Relaxed structures: MgNiO3

Films of MgNiO3 with (100) faces were cut to different thicknesses. Each has the bulk's composition, and bare surfaces. Indices refer to the conventional cell of the ordered crystal (Pnma). The in-plane lattice was held at the bulk's, and all atoms relaxed.

MgNiO3 (Pnma), relaxed in PBEsol:
{"group": "Pnma", "cell": {"a": 5.117, "b": 7.064, "c": 4.866}, "sites": [["Mg", "4c", 0.0738, 0.25, 0.4748], ["Ni", "4a", 0, 0, 0], ["O", "4c", 0.0553, 0.75, 0.1311], ["O", "8d", 0.199, 0.5687, 0.6921]]}

MgNiO3 (Pnma), relaxed in r2SCAN+rVV10:
{"group": "Pnma", "cell": {"a": 5.095, "b": 7.049, "c": 4.844}, "sites": [["Mg", "4c", 0.0737, 0.25, 0.4749], ["Ni", "4a", 0, 0, 0], ["O", "4c", 0.0546, 0.75, 0.1306], ["O", "8d", 0.1977, 0.5679, 0.6907]]}

The (100) surface of MgNiO3 (Pnma), 5.1 Å film, relaxed in r2SCAN:
20
Lattice="7.0712 0 0 0 4.8579 0 0 0 17.5942" pbc="T T F"
O 3.633 3.936 6.619
O 6.974 3.936 6.619
O 5.303 2.076 7.235
Mg 1.768 4.646 7.24
Mg 5.303 0.07 7.452
Ni 3.581 2.557 7.694
Ni 7.026 2.557 7.694
O 1.768 2.878 8.065
O 0.282 0.817 8.211
O 3.254 0.817 8.211
O 3.818 3.246 9.383
O 6.789 3.246 9.383
O 5.303 0.449 9.53
Ni 0.045 0.128 9.901
Ni 3.49 0.128 9.901
Mg 1.768 2.499 10.142
Mg 5.303 2.217 10.354
O 1.768 4.505 10.359
O 0.097 1.507 10.976
O 3.438 1.507 10.976

The (100) surface of MgNiO3 (Pnma), 5.1 Å film, relaxed in PBEsol:
20
Lattice="7.0635 0 0 0 4.8665 0 0 0 17.5942" pbc="T T F"
O 3.624 3.946 6.628
O 6.971 3.946 6.628
O 5.298 2.09 7.219
Mg 1.766 4.647 7.241
Mg 5.298 0.072 7.436
Ni 3.578 2.557 7.701
Ni 7.017 2.557 7.701
O 1.766 2.878 8.094
O 0.271 0.819 8.169
O 3.261 0.819 8.169
O 3.803 3.253 9.425
O 6.793 3.253 9.425
O 5.298 0.445 9.501
Ni 0.046 0.124 9.893
Ni 3.485 0.124 9.893
Mg 1.766 2.505 10.158
Mg 5.298 2.213 10.353
O 1.766 4.523 10.376
O 0.093 1.513 10.966
O 3.439 1.513 10.966

The (100) surface of MgNiO3 (Pnma), 5.1 Å film, relaxed in r2SCAN+rVV10:
20
Lattice="7.0493 0 0 0 4.8435 0 0 0 17.5942" pbc="T T F"
O 3.621 3.925 6.615
O 6.953 3.925 6.615
O 5.287 2.068 7.232
Mg 1.762 4.636 7.233
Mg 5.287 0.066 7.451
Ni 3.569 2.549 7.693
Ni 7.005 2.549 7.693
O 1.762 2.874 8.069
O 0.283 0.812 8.213
O 3.241 0.812 8.213
O 3.808 3.234 9.382
O 6.766 3.234 9.382
O 5.287 0.452 9.525
Ni 0.044 0.127 9.901
Ni 3.48 0.127 9.901
Mg 1.762 2.488 10.143
Mg 5.287 2.214 10.361
O 1.762 4.49 10.362
O 0.096 1.504 10.979
O 3.428 1.504 10.979

The (100) surface of MgNiO3 (Pnma), 7.7 Å film, relaxed in r2SCAN:
30
Lattice="7.0712 0 0 0 4.8579 0 0 0 20.1525" pbc="T T F"
O 3.745 4.073 6.674
O 6.862 4.073 6.674
O 5.303 2.034 7.202
Mg 1.768 4.798 7.304
Ni 3.632 2.599 7.601
Ni 6.975 2.599 7.601
Mg 5.303 0.102 7.673
O 1.768 2.899 7.664
O 0.396 0.912 8.474
O 3.139 0.912 8.474
O 3.886 3.26 9.244
O 6.721 3.26 9.244
Mg 1.768 2.357 9.632
O 5.303 0.577 9.743
Ni 0 0 10.076
Ni 3.536 0 10.076
O 1.768 4.281 10.41
Mg 5.303 2.501 10.521
O 0.351 1.598 10.909
O 3.185 1.598 10.909
O 3.932 3.946 11.678
O 6.675 3.946 11.678
O 5.303 1.959 12.488
Mg 1.768 4.756 12.479
Ni 0.096 2.259 12.552
Ni 3.44 2.259 12.552
Mg 5.303 0.06 12.849
O 1.768 2.824 12.95
O 0.21 0.785 13.479
O 3.326 0.785 13.479

The (100) surface of MgNiO3 (Pnma), 7.7 Å film, relaxed in PBEsol:
30
Lattice="7.0635 0 0 0 4.8665 0 0 0 20.1525" pbc="T T F"
O 3.737 4.045 6.686
O 6.858 4.045 6.686
O 5.298 1.996 7.174
Mg 1.766 4.765 7.289
Ni 3.632 2.553 7.6
Ni 6.963 2.553 7.6
Mg 5.298 0.064 7.673
O 1.766 2.864 7.661
O 0.377 0.88 8.436
O 3.155 0.88 8.436
O 3.855 3.245 9.268
O 6.74 3.245 9.268
Mg 1.766 2.397 9.647
O 5.298 0.554 9.724
Ni 0 0 10.076
Ni 3.532 0 10.076
O 1.766 4.312 10.428
Mg 5.298 2.469 10.505
O 0.323 1.622 10.885
O 3.209 1.622 10.885
O 3.909 3.987 11.716
O 6.686 3.987 11.716
O 5.298 2.003 12.491
Mg 1.766 4.803 12.48
Ni 0.101 2.314 12.552
Ni 3.431 2.314 12.552
Mg 5.298 0.101 12.864
O 1.766 2.87 12.979
O 0.205 0.822 13.466
O 3.326 0.822 13.466

The (100) surface of MgNiO3 (Pnma), 7.7 Å film, relaxed in r2SCAN+rVV10:
30
Lattice="7.0493 0 0 0 4.8435 0 0 0 20.1525" pbc="T T F"
O 3.734 4.061 6.675
O 6.84 4.061 6.675
O 5.287 2.021 7.2
Mg 1.762 4.785 7.298
Ni 3.62 2.587 7.601
Ni 6.954 2.587 7.601
Mg 5.287 0.094 7.684
O 1.762 2.889 7.667
O 0.396 0.906 8.476
O 3.129 0.906 8.476
O 3.879 3.251 9.242
O 6.695 3.251 9.242
Mg 1.762 2.348 9.631
O 5.287 0.579 9.745
Ni 0 0 10.076
Ni 3.525 0 10.076
O 1.762 4.264 10.408
Mg 5.287 2.495 10.522
O 0.354 1.593 10.911
O 3.171 1.593 10.911
O 3.92 3.937 11.677
O 6.654 3.937 11.677
O 5.287 1.955 12.486
Mg 1.762 4.749 12.468
Ni 0.096 2.257 12.551
Ni 3.429 2.257 12.551
Mg 5.287 0.058 12.855
O 1.762 2.822 12.952
O 0.209 0.783 13.478
O 3.315 0.783 13.478

The (100) surface of MgNiO3 (Pnma), 10.2 Å film, relaxed in r2SCAN:
40
Lattice="7.0712 0 0 0 4.8579 0 0 0 22.7108" pbc="T T F"
O 3.737 4.048 6.688
O 6.87 4.048 6.688
O 5.303 2.015 7.2
Mg 1.768 4.756 7.33
Ni 3.633 2.575 7.618
Ni 6.973 2.575 7.618
Mg 5.303 0.077 7.65
O 1.768 2.842 7.65
O 0.393 0.901 8.489
O 3.143 0.901 8.489
O 3.896 3.232 9.252
O 6.711 3.232 9.252
O 5.303 0.588 9.719
Mg 1.768 2.281 9.661
Ni 3.549 4.851 10.057
Ni 7.058 4.851 10.057
O 1.768 4.225 10.283
Mg 5.303 2.478 10.522
O 0.482 1.481 11.076
O 3.053 1.481 11.076
O 4.018 3.91 11.635
O 6.589 3.91 11.635
Mg 1.768 0.049 12.189
O 5.303 1.796 12.428
Ni 0.013 2.422 12.654
Ni 3.522 2.422 12.654
O 1.768 3.017 12.992
Mg 5.303 4.71 13.049
O 0.361 0.803 13.459
O 3.175 0.803 13.459
O 3.928 3.33 14.222
O 6.679 3.33 14.222
Ni 0.098 0.146 15.092
Ni 3.438 0.146 15.092
O 5.303 0.413 15.061
Mg 1.768 2.506 15.06
Mg 5.303 2.327 15.381
O 1.768 4.444 15.511
O 0.201 1.619 16.023
O 3.335 1.619 16.023

The (100) surface of MgNiO3 (Pnma), 10.2 Å film, relaxed in PBEsol:
40
Lattice="7.0635 0 0 0 4.8665 0 0 0 22.7108" pbc="T T F"
O 3.729 4.045 6.698
O 6.866 4.045 6.698
O 5.298 2.008 7.176
Mg 1.766 4.749 7.32
Ni 3.634 2.56 7.624
Ni 6.962 2.56 7.624
O 1.766 2.829 7.646
Mg 5.298 0.073 7.655
O 0.358 0.888 8.438
O 3.174 0.888 8.438
O 3.871 3.233 9.274
O 6.724 3.233 9.274
O 5.298 0.599 9.709
Mg 1.766 2.324 9.673
Ni 3.551 0.008 10.048
Ni 7.044 0.008 10.048
O 1.766 4.262 10.264
Mg 5.298 2.488 10.532
O 0.481 1.499 11.074
O 3.051 1.499 11.074
O 4.013 3.932 11.637
O 6.582 3.932 11.637
Mg 1.766 0.055 12.179
O 5.298 1.829 12.447
Ni 0.019 2.442 12.663
Ni 3.512 2.442 12.663
O 1.766 3.033 13.002
Mg 5.298 4.757 13.038
O 0.339 0.8 13.436
O 3.192 0.8 13.436
O 3.89 3.321 14.273
O 6.705 3.321 14.273
Ni 0.102 0.127 15.087
Ni 3.43 0.127 15.087
O 5.298 0.396 15.064
Mg 1.766 2.506 15.056
Mg 5.298 2.315 15.391
O 1.766 4.441 15.535
O 0.197 1.612 16.013
O 3.334 1.612 16.013

The (100) surface of MgNiO3 (Pnma), 10.2 Å film, relaxed in r2SCAN+rVV10:
40
Lattice="7.0493 0 0 0 4.8435 0 0 0 22.7108" pbc="T T F"
O 3.725 4.035 6.689
O 6.849 4.035 6.689
O 5.287 2.001 7.203
Mg 1.762 4.745 7.324
Ni 3.621 2.563 7.62
Ni 6.953 2.563 7.62
Mg 5.287 0.067 7.665
O 1.762 2.834 7.659
O 0.392 0.895 8.491
O 3.133 0.895 8.491
O 3.889 3.225 9.25
O 6.685 3.225 9.25
O 5.287 0.592 9.724
Mg 1.762 2.277 9.666
Ni 3.538 4.839 10.058
Ni 7.036 4.839 10.058
O 1.762 4.213 10.285
Mg 5.287 2.474 10.525
O 0.481 1.481 11.077
O 3.044 1.481 11.077
O 4.006 3.903 11.634
O 6.568 3.903 11.634
Mg 1.762 0.052 12.186
O 5.287 1.791 12.426
Ni 0.013 2.418 12.653
Ni 3.512 2.418 12.653
O 1.762 3.014 12.987
Mg 5.287 4.699 13.044
O 0.364 0.803 13.46
O 3.16 0.803 13.46
O 3.917 3.317 14.22
O 6.657 3.317 14.22
Mg 1.762 2.489 15.046
Ni 0.096 0.141 15.091
Ni 3.429 0.141 15.091
O 5.287 0.412 15.052
Mg 5.287 2.323 15.387
O 1.762 4.423 15.508
O 0.2 1.613 16.022
O 3.324 1.613 16.022
